Relaxed point defects in Zr3N4 (I-43d)

Each is one defect in a periodic cell, named by the atoms that it adds and removes. Nearby atoms may have rearranged, and its site needn't be the most stable one. Unless it was free, the lattice is the bulk crystal's, which may come from another functional.

One interstitial Zn atom (N32ZnZr24, charge +2), loosely relaxed in r2SCAN:
57
Lattice="-6.7775 -6.7775 0 -6.7775 0 -6.7775 0 -6.7775 -6.7775" pbc="T T T"
N -13.079 -13.107 -13.176
N -8.941 -8.083 -12.295
Zr -9.322 -10.168 -11.886
Zn -7.616 -6.776 -11.861
N -11.382 -11.375 -11.4
Zr -6.655 -4.833 -10.845
N -7.205 -9.741 -10.624
N -6.3 -7.219 -10.548
Zr -11.82 -9.192 -10.138
Zr -8.603 -7.794 -9.93
N -9.711 -9.697 -9.703
N -10.644 -7.238 -9.681
N -3.841 -7.225 -9.738
Zr -10.217 -11.827 -9.44
N -8.004 -12.267 -8.991
N -8.045 -5.534 -8.902
N -5.534 -4.618 -8.941
Zr -7.56 -10.166 -8.472
Zr -5.931 -6.799 -8.476
Zr -7.717 -3.388 -8.473
N -12.31 -8.931 -8.008
N -5.528 -8.919 -8.033
N -8.003 -8.062 -7.956
Zr -3.396 -8.463 -7.619
Zr -10.218 -8.499 -7.505
N -3.866 -6.311 -7.267
N -9.713 -10.63 -7.242
N -10.62 -6.325 -7.209
N -9.721 -3.827 -7.227
Zr -1.825 -5.755 -7.015
Zr -5.089 -11.007 -6.785
Zr -8.482 -5.932 -6.767
Zr -5.047 -4.358 -6.81
N -7.237 -3.908 -6.375
N -7.206 -10.588 -6.319
N -6.31 -6.327 -6.329
Zr -6.66 -1.943 -6.109
Zr -6.777 -8.46 -5.935
N -4.622 -8.899 -5.54
N -8.934 -8.022 -5.533
N -4.606 -2.175 -5.549
Zr -11.048 -6.777 -5.085
Zr -4.214 -6.775 -5.085
Zr -2.543 -3.381 -5.059
N -2.168 -5.47 -4.655
N -8.934 -5.529 -4.637
N -4.623 -4.65 -4.631
Zr -6.776 -5.093 -4.233
N -7.234 -9.644 -3.794
N -6.31 -7.225 -3.841
Zr -8.48 -7.619 -3.403
Zr -5.088 -2.543 -3.388
N -2.941 -2.945 -2.941
Zr -3.397 -5.086 -2.551
N -5.528 -4.63 -2.138
Zr -5.932 -6.748 -1.694
N -1.265 -1.24 -1.269

One interstitial Zn atom (N32ZnZr24), loosely relaxed in r2SCAN:
57
Lattice="-6.7775 -6.7775 0 -6.7775 0 -6.7775 0 -6.7775 -6.7775" pbc="T T T"
N -13.087 -13.135 -13.221
N -8.908 -8.077 -12.306
Zr -9.303 -10.174 -11.882
Zn -7.557 -6.774 -11.864
N -11.419 -11.374 -11.373
Zr -6.742 -4.817 -10.714
N -7.213 -9.734 -10.603
N -6.31 -7.193 -10.505
Zr -11.818 -9.168 -10.177
Zr -8.582 -7.767 -9.915
N -3.849 -7.204 -9.753
N -9.729 -9.685 -9.711
N -10.627 -7.215 -9.688
Zr -10.235 -11.816 -9.451
N -8.023 -12.24 -9.012
N -8.058 -5.599 -8.851
N -5.547 -4.62 -8.893
Zr -7.566 -10.163 -8.475
Zr -5.902 -6.808 -8.464
Zr -7.604 -3.386 -8.474
N -12.325 -8.931 -8.053
N -5.52 -8.917 -8.041
N -8.024 -8.089 -7.935
Zr -3.376 -8.497 -7.634
Zr -10.235 -8.511 -7.498
N -3.85 -6.335 -7.261
N -9.729 -10.643 -7.237
N -10.627 -6.347 -7.196
N -9.735 -3.835 -7.23
Zr -1.806 -5.784 -7.033
Zr -8.472 -5.944 -6.759
Zr -5.039 -4.383 -6.769
Zr -5.098 -11.017 -6.749
N -7.212 -10.595 -6.346
N -6.288 -6.354 -6.318
N -7.228 -3.973 -6.3
Zr -6.74 -1.956 -6.232
Zr -6.771 -8.468 -5.943
N -4.64 -2.177 -5.573
N -4.612 -8.908 -5.546
N -8.954 -8.031 -5.532
Zr -11.106 -6.774 -5.086
Zr -4.204 -6.774 -5.085
Zr -2.525 -3.376 -5.066
N -8.953 -5.52 -4.638
N -2.13 -5.472 -4.639
N -4.611 -4.642 -4.622
Zr -6.769 -5.083 -4.226
N -7.229 -9.578 -3.871
N -6.287 -7.196 -3.852
Zr -8.471 -7.607 -3.411
Zr -5.099 -2.535 -3.418
N -2.958 -2.937 -2.94
Zr -3.375 -5.053 -2.534
N -5.519 -4.634 -2.128
Zr -5.901 -6.744 -1.707
N -1.283 -1.174 -1.318
